Relaxed structures: I4/mcm Pt3Ge(101) on P21/c MoO2(10-1)

2 cells of Pt3Ge(101) on 2 of MoO2(10-1), with [010] along [101]; the film is strained by +0.9% and +0.3% in the plane and +0.1% along its normal. The learned potential PET-MAD placed the film on the substrate, for up to three pairs of terminations. DFT then relaxed up to 6 Å on each side of the interface, with the rest of the substrate held and the rest of the film rigid, and the same atoms of each slab alone.

The interface (12 Ge, 20 Mo, 40 O and 36 Pt atoms), relaxed in r2SCAN+rVV10:
108
Lattice="0 5.5687 0 -9.7303 0 0 0 0 38.4" pbc="T T F"
O -7.228 3.88 6.613
O -2.363 3.88 6.613
O -6.726 1.195 6.912
O -1.861 1.195 6.912
Mo -7.285 5.237 7.932
Mo -2.42 5.237 7.932
Mo -7.229 2.646 8.078
Mo -2.364 2.646 8.078
O -8.385 1.166 8.805
O -3.52 1.166 8.805
O -8.429 3.983 8.968
O -3.564 3.983 8.968
O -5.944 5.324 9.229
O -1.079 5.324 9.229
O -5.864 2.633 9.354
O -0.999 2.633 9.354
Mo -9.72 1.041 10.339
Mo -4.855 1.041 10.339
Mo -4.906 4.136 10.46
Mo -0.041 4.136 10.46
O -8.761 2.561 11.318
O -3.896 2.561 11.318
O -8.648 5.424 11.478
O -3.783 5.424 11.478
O -6.242 1.197 11.657
O -1.377 1.197 11.657
O -6.33 4.048 11.815
O -1.464 4.048 11.815
Mo -7.336 2.472 12.718
Mo -2.471 2.472 12.718
Mo -7.26 0.005 12.881
Mo -2.395 0.005 12.881
O -8.3 3.995 13.719
O -3.433 3.995 13.715
O -8.414 1.287 13.869
O -3.554 1.283 13.858
O -5.979 2.63 14.139
O -1.116 2.626 14.139
O -5.864 5.488 14.279
O -0.997 5.49 14.275
Mo -9.681 3.914 15.138
Mo -4.812 3.913 15.137
Mo -4.887 1.443 15.301
Mo -0.034 1.444 15.309
O -8.657 5.432 16.064
O -3.795 5.437 16.078
O -8.525 2.715 16.192
O -3.628 2.704 16.159
O -6.102 4.079 16.643
O -1.238 4.098 16.638
O -1.354 1.345 16.782
O -6.201 1.353 16.791
Mo -7.36 5.352 17.545
Mo -2.493 5.343 17.571
Mo -7.278 2.898 17.697
Mo -2.43 2.919 17.691
O -8.41 1.306 18.271
O -3.638 1.331 18.341
O -3.854 4.115 18.311
O -8.731 4.127 18.384
Ge -4.432 1.5 19.988
Pt -1.464 2.734 20.147
Ge -9.329 4.366 20.095
Pt -6.353 5.497 20.141
Pt -6.58 2.75 20.227
Pt -1.759 5.523 20.178
Pt -8.846 1.192 20.274
Pt -4.038 3.938 20.329
Pt -3.843 0.468 22.178
Pt -8.703 3.244 22.192
Ge -1.71 1.564 22.52
Ge -6.556 4.344 22.505
Pt -9.297 0.34 22.745
Pt -6.582 1.267 22.663
Pt -1.729 4.06 22.669
Pt -4.418 3.109 22.785
Pt -0.443 2.464 24.554
Pt -5.317 5.25 24.553
Ge -8.018 1.307 24.753
Pt -3.138 1.444 24.79
Ge -3.154 4.109 24.767
Pt -8.004 4.238 24.783
Pt -5.78 2.47 25.069
Pt -0.915 5.254 25.069
Pt -6.976 0.35 26.791
Pt -2.111 3.134 26.791
Pt -9.6 1.408 27.069
Ge -4.734 1.405 27.064
Ge -9.6 4.19 27.064
Pt -4.735 4.192 27.069
Pt -2.505 0.367 27.321
Pt -7.37 3.151 27.321
Pt -3.527 2.475 29.025
Pt -8.392 5.259 29.025
Pt -6.184 1.486 29.201
Pt -1.319 4.271 29.201
Ge -1.403 1.228 29.45
Ge -6.269 4.013 29.45
Pt -8.941 2.346 29.583
Pt -4.076 5.131 29.583
Pt -0.19 0.237 31.402
Pt -5.055 3.022 31.402
Pt -2.896 1.219 31.477
Pt -7.761 4.003 31.477
Pt -5.761 0.36 31.652
Pt -0.896 3.144 31.652
Ge -7.856 1.544 31.785
Ge -2.99 4.329 31.785

The strained slab of I4/mcm Pt3Ge(101) alone (12 Ge and 36 Pt atoms), relaxed in r2SCAN+rVV10:
48
Lattice="0 5.5687 0 -9.7303 0 0 0 0 25.6" pbc="T T F"
Ge -4.886 1.275 7.007
Ge -0.022 4.06 7.007
Pt -6.98 2.485 7.097
Pt -2.115 5.27 7.097
Pt -0.069 1.605 7.23
Pt -4.933 4.389 7.23
Pt -2.795 2.543 7.309
Pt -7.661 5.328 7.312
Pt -3.791 0.375 9.227
Ge -1.604 1.506 9.245
Pt -8.656 3.159 9.227
Ge -6.468 4.288 9.244
Pt -6.549 1.276 9.519
Pt -1.685 4.06 9.52
Pt -9.206 0.268 9.678
Pt -4.339 3.052 9.679
Pt -0.553 2.383 11.417
Pt -5.42 5.167 11.416
Ge -8.05 1.325 11.64
Ge -3.186 4.112 11.642
Pt -3.201 1.395 11.73
Pt -8.067 4.18 11.73
Pt -5.814 2.428 11.944
Pt -0.949 5.212 11.944
Pt -7.009 0.308 13.666
Pt -2.144 3.092 13.666
Pt -9.633 1.365 13.944
Ge -4.768 1.363 13.939
Ge -9.633 4.148 13.939
Pt -4.768 4.15 13.944
Pt -2.539 0.325 14.196
Pt -7.404 3.109 14.196
Pt -3.561 2.433 15.901
Pt -8.426 5.217 15.901
Pt -6.218 1.444 16.076
Pt -1.353 4.229 16.076
Ge -1.437 1.186 16.325
Ge -6.302 3.971 16.325
Pt -8.975 2.304 16.458
Pt -4.11 5.089 16.458
Pt -0.223 0.195 18.277
Pt -5.088 2.98 18.277
Pt -2.93 1.177 18.353
Pt -7.795 3.961 18.353
Pt -5.794 0.318 18.527
Pt -0.929 3.102 18.527
Ge -7.889 1.502 18.66
Ge -3.024 4.287 18.66
